Relaxed structures: Pnnm RuP2(010) on R-3c AlF3(01-12)

5 cells of RuP2(010) on 3 of AlF3(01-12), with [100] along [01-1-1]; the film is strained by −0.4% and −2.1% in the plane and +0.7% along its normal. The learned potential PET-MAD placed the film on the substrate, for up to three pairs of terminations. DFT then relaxed up to 6 Å on each side of the interface, with the rest of the substrate held and the rest of the film rigid, and the same atoms of each slab alone.

The interface (36 Al, 108 F, 80 P and 40 Ru atoms), relaxed in r2SCAN+rVV10:
264
Lattice="0 4.9969 0 -14.3854 0 0 0 0 57.6" pbc="T T F"
F -10.074 1.122 6.696
F -5.279 1.122 6.696
F -0.484 1.122 6.696
F -13.28 4.502 8.022
F -8.485 4.502 8.022
F -3.69 4.502 8.022
F -12.867 2.048 8.077
F -8.072 2.048 8.077
F -3.277 2.048 8.077
Al -14.351 0.986 8.277
Al -9.556 0.986 8.277
Al -4.761 0.986 8.277
Al -11.992 3.463 8.626
Al -7.197 3.463 8.626
Al -2.402 3.463 8.626
F -10.959 4.879 8.739
F -6.164 4.879 8.739
F -1.369 4.879 8.739
F -10.535 2.482 8.788
F -5.74 2.482 8.788
F -0.945 2.482 8.788
F -13.918 0.884 10.131
F -9.123 0.884 10.131
F -4.327 0.884 10.131
F -12.534 3.39 10.27
F -7.738 3.39 10.27
F -2.943 3.39 10.27
F -11.033 1.811 11.572
F -6.238 1.811 11.572
F -1.443 1.811 11.572
F -10.551 4.304 11.569
F -5.755 4.304 11.569
F -0.96 4.304 11.569
Al -14.378 0.793 11.891
Al -9.583 0.793 11.891
Al -4.788 0.793 11.891
Al -11.983 3.288 11.97
Al -7.188 3.288 11.97
Al -2.393 3.288 11.97
F -13.429 2.273 12.288
F -8.634 2.273 12.288
F -3.839 2.273 12.288
F -12.944 4.771 12.288
F -8.149 4.771 12.288
F -3.354 4.771 12.288
F -10.075 0.692 13.667
F -5.28 0.692 13.667
F -0.485 0.692 13.667
F -11.503 3.191 13.667
F -6.708 3.191 13.667
F -1.913 3.191 13.667
F -12.944 1.61 15.046
F -8.149 1.61 15.046
F -3.354 1.61 15.046
F -13.429 4.108 15.046
F -8.634 4.108 15.046
F -3.839 4.108 15.046
Al -9.59 0.593 15.396
Al -4.795 0.593 15.396
Al 0 0.593 15.396
Al -11.988 3.092 15.396
Al -7.193 3.092 15.396
Al -2.398 3.092 15.396
F -10.547 2.075 15.745
F -5.752 2.075 15.745
F -0.957 2.075 15.745
F -11.031 4.573 15.745
F -6.236 4.573 15.745
F -1.441 4.573 15.745
F -13.901 0.494 17.124
F -9.106 0.494 17.124
F -4.311 0.494 17.124
F -12.472 2.993 17.124
F -7.677 2.993 17.124
F -2.882 2.993 17.124
F -11.031 1.412 18.504
F -6.236 1.412 18.504
F -1.441 1.412 18.504
F -10.547 3.911 18.504
F -5.752 3.911 18.504
F -0.957 3.911 18.504
Al -9.59 0.395 18.853
Al -4.795 0.395 18.853
Al 0 0.395 18.853
Al -11.988 2.894 18.853
Al -7.193 2.894 18.853
Al -2.398 2.894 18.853
F -13.429 1.877 19.202
F -8.634 1.877 19.202
F -3.839 1.877 19.202
F -12.944 4.376 19.202
F -8.149 4.376 19.202
F -3.354 4.376 19.202
F -10.075 0.297 20.581
F -5.28 0.297 20.581
F -0.485 0.297 20.581
F -11.503 2.795 20.581
F -6.708 2.795 20.581
F -1.913 2.795 20.581
F -12.937 1.21 21.954
F -8.139 1.204 21.996
F -3.348 1.21 21.955
F -13.431 3.705 21.971
F -8.631 3.709 22.002
F -3.848 3.703 21.96
Al -9.59 0.196 22.333
Al -4.799 0.197 22.305
Al -0.002 0.201 22.289
Al -11.984 2.694 22.317
Al -7.186 2.692 22.334
Al -2.399 2.696 22.305
F -10.539 1.686 22.657
F -5.741 1.686 22.661
F -0.944 1.69 22.65
F -11.045 4.185 22.67
F -6.246 4.184 22.665
F -1.442 4.183 22.656
F -13.918 0.098 24.013
F -4.34 0.113 24.024
F -2.843 2.596 24.031
F -9.143 0.117 24.088
F -12.452 2.575 24.057
F -7.633 2.578 24.083
F -11.06 1.005 25.492
F -6.281 0.964 25.482
F -1.482 1.011 25.452
F -0.972 3.541 25.518
F -10.591 3.555 25.506
F -5.755 3.573 25.463
Al -0.028 0.029 25.706
Al -9.611 0.018 25.84
Al -4.79 0.036 25.771
Al -12.023 2.496 25.82
Al -7.171 2.494 25.847
Al -2.45 2.516 25.789
F -3.946 1.561 26.023
F -3.348 4.051 26.019
F -13.527 1.499 26.102
F -8.221 3.942 26.137
F -13.025 3.986 26.058
F -8.656 1.481 26.199
F -11.606 2.376 27.491
F -6.558 2.433 27.471
F -2.18 2.401 27.486
P -10.102 4.814 28.62
P -4.474 4.816 28.615
P -7.289 4.882 28.746
P -1.406 4.851 28.674
P -13.051 4.873 28.759
Ru -2.915 3.178 29.515
Ru -11.582 3.169 29.557
Ru -8.697 3.159 29.6
Ru -5.872 3.153 29.574
Ru -0.054 3.151 29.638
P -4.391 1.425 30.149
P -10.139 1.416 30.174
P -1.504 1.423 30.223
P -13.002 1.432 30.274
P -7.277 1.423 30.28
P -2.967 3.914 31.617
P -11.577 3.909 31.652
P -8.703 3.907 31.677
P -5.812 3.905 31.657
P -0.07 3.907 31.701
Ru -10.143 0.59 32.415
Ru -4.386 0.599 32.407
Ru -1.517 0.598 32.424
Ru -13.011 0.607 32.454
Ru -7.264 0.608 32.451
P -11.574 2.295 33.178
P -8.708 2.283 33.183
P -5.817 2.292 33.178
P -2.955 2.3 33.155
P -0.077 2.278 33.194
P -13.021 4.798 34.63
P -10.144 4.798 34.63
P -7.267 4.798 34.63
P -4.39 4.798 34.63
P -1.513 4.798 34.63
Ru -11.583 3.101 35.386
Ru -8.705 3.101 35.386
Ru -5.828 3.101 35.386
Ru -2.951 3.101 35.386
Ru -0.074 3.101 35.386
P -13.021 1.405 36.144
P -10.144 1.405 36.144
P -7.267 1.405 36.144
P -4.39 1.405 36.144
P -1.513 1.405 36.144
P -11.583 3.904 37.594
P -8.706 3.904 37.594
P -5.828 3.904 37.594
P -2.951 3.904 37.594
P -0.074 3.904 37.594
Ru -13.021 0.604 38.351
Ru -10.144 0.604 38.351
Ru -7.267 0.604 38.351
Ru -4.39 0.604 38.351
Ru -1.513 0.604 38.351
P -11.583 2.3 39.109
P -8.706 2.3 39.109
P -5.829 2.3 39.109
P -2.951 2.3 39.109
P -0.074 2.3 39.109
P -13.021 4.798 40.559
P -10.144 4.798 40.559
P -7.267 4.798 40.559
P -4.39 4.798 40.559
P -1.513 4.798 40.559
Ru -11.583 3.101 41.316
Ru -8.705 3.101 41.316
Ru -5.828 3.101 41.316
Ru -2.951 3.101 41.316
Ru -0.074 3.101 41.316
P -13.021 1.405 42.074
P -10.144 1.405 42.074
P -7.267 1.405 42.074
P -4.39 1.405 42.074
P -1.513 1.405 42.074
P -11.583 3.904 43.524
P -8.706 3.904 43.524
P -5.828 3.904 43.524
P -2.951 3.904 43.524
P -0.074 3.904 43.524
Ru -13.021 0.604 44.281
Ru -10.144 0.604 44.281
Ru -7.267 0.604 44.281
Ru -4.39 0.604 44.281
Ru -1.513 0.604 44.281
P -11.583 2.3 45.038
P -8.706 2.3 45.038
P -5.829 2.3 45.038
P -2.951 2.3 45.038
P -0.074 2.3 45.038
P -13.019 4.796 46.502
P -10.142 4.796 46.502
P -7.265 4.796 46.502
P -4.388 4.796 46.502
P -1.511 4.796 46.502
Ru -11.581 3.107 47.225
Ru -8.704 3.107 47.225
Ru -5.827 3.107 47.225
Ru -2.95 3.107 47.225
Ru -0.073 3.107 47.225
P -13.02 1.421 48.021
P -10.143 1.421 48.021
P -7.266 1.421 48.021
P -4.389 1.421 48.021
P -1.512 1.421 48.021
P -11.582 3.931 49.434
P -8.705 3.931 49.434
P -5.828 3.931 49.434
P -2.951 3.931 49.434
P -0.074 3.931 49.434
Ru -13.023 0.632 50.113
Ru -10.146 0.632 50.113
Ru -7.269 0.632 50.113
Ru -4.392 0.632 50.113
Ru -1.515 0.632 50.113
P -11.582 2.338 50.941
P -8.705 2.338 50.941
P -5.828 2.338 50.941
P -2.951 2.338 50.941
P -0.074 2.338 50.941

The strained slab of Pnnm RuP2(010) alone (80 P and 40 Ru atoms), relaxed in r2SCAN+rVV10:
120
Lattice="0 4.9969 0 -14.3854 0 0 0 0 35.84" pbc="T T F"
P -13.059 4.836 6.743
P -10.182 4.836 6.743
P -7.305 4.836 6.743
P -4.428 4.836 6.743
P -1.55 4.836 6.743
Ru -11.62 3.156 7.674
Ru -8.743 3.156 7.674
Ru -5.866 3.156 7.674
Ru -2.989 3.156 7.674
Ru -0.112 3.156 7.674
P -13.059 1.403 8.295
P -10.182 1.403 8.295
P -7.305 1.403 8.295
P -4.428 1.403 8.295
P -1.55 1.403 8.295
P -11.62 3.897 9.748
P -8.743 3.898 9.748
P -5.866 3.898 9.748
P -2.989 3.897 9.748
P -0.112 3.897 9.748
Ru -13.058 0.59 10.518
Ru -10.181 0.59 10.518
Ru -7.304 0.59 10.518
Ru -4.427 0.59 10.518
Ru -1.55 0.589 10.518
P -11.62 2.275 11.264
P -8.743 2.275 11.264
P -5.866 2.275 11.264
P -2.988 2.275 11.264
P -0.112 2.275 11.264
P -13.059 4.785 12.716
P -10.182 4.785 12.716
P -7.305 4.785 12.716
P -4.428 4.785 12.716
P -1.55 4.785 12.716
Ru -11.62 3.089 13.473
Ru -8.743 3.089 13.473
Ru -5.866 3.089 13.473
Ru -2.989 3.089 13.473
Ru -0.112 3.089 13.473
P -13.059 1.392 14.231
P -10.182 1.392 14.231
P -7.305 1.392 14.231
P -4.428 1.392 14.231
P -1.551 1.392 14.231
P -11.62 3.892 15.681
P -8.743 3.892 15.681
P -5.866 3.892 15.681
P -2.989 3.892 15.681
P -0.112 3.892 15.681
Ru -13.059 0.591 16.438
Ru -10.182 0.591 16.438
Ru -7.305 0.591 16.438
Ru -4.428 0.591 16.438
Ru -1.551 0.591 16.438
P -11.62 2.287 17.196
P -8.743 2.287 17.196
P -5.866 2.287 17.196
P -2.989 2.287 17.196
P -0.112 2.287 17.196
P -13.059 4.785 18.646
P -10.182 4.785 18.646
P -7.305 4.785 18.646
P -4.428 4.785 18.646
P -1.55 4.785 18.646
Ru -11.62 3.089 19.403
Ru -8.743 3.089 19.403
Ru -5.866 3.089 19.403
Ru -2.989 3.089 19.403
Ru -0.112 3.089 19.403
P -13.059 1.392 20.16
P -10.182 1.392 20.16
P -7.305 1.392 20.16
P -4.428 1.392 20.16
P -1.551 1.392 20.16
P -11.62 3.892 21.611
P -8.743 3.892 21.611
P -5.866 3.892 21.611
P -2.989 3.892 21.611
P -0.112 3.892 21.611
Ru -13.059 0.591 22.368
Ru -10.182 0.591 22.368
Ru -7.305 0.591 22.368
Ru -4.428 0.591 22.368
Ru -1.551 0.591 22.368
P -11.62 2.287 23.125
P -8.743 2.287 23.125
P -5.866 2.287 23.125
P -2.989 2.287 23.125
P -0.112 2.287 23.125
P -13.057 4.784 24.589
P -10.18 4.784 24.589
P -7.303 4.784 24.589
P -4.426 4.784 24.589
P -1.549 4.784 24.589
Ru -11.619 3.094 25.312
Ru -8.742 3.094 25.312
Ru -5.865 3.094 25.312
Ru -2.988 3.094 25.312
Ru -0.111 3.094 25.312
P -13.058 1.408 26.108
P -10.181 1.408 26.108
P -7.304 1.408 26.108
P -4.427 1.408 26.108
P -1.55 1.408 26.108
P -11.62 3.918 27.521
P -8.743 3.918 27.521
P -5.866 3.918 27.521
P -2.989 3.918 27.521
P -0.112 3.918 27.521
Ru -13.061 0.619 28.2
Ru -10.184 0.619 28.2
Ru -7.307 0.619 28.2
Ru -4.43 0.619 28.2
Ru -1.553 0.619 28.2
P -11.62 2.325 29.028
P -8.742 2.325 29.028
P -5.865 2.325 29.028
P -2.988 2.325 29.028
P -0.111 2.325 29.028
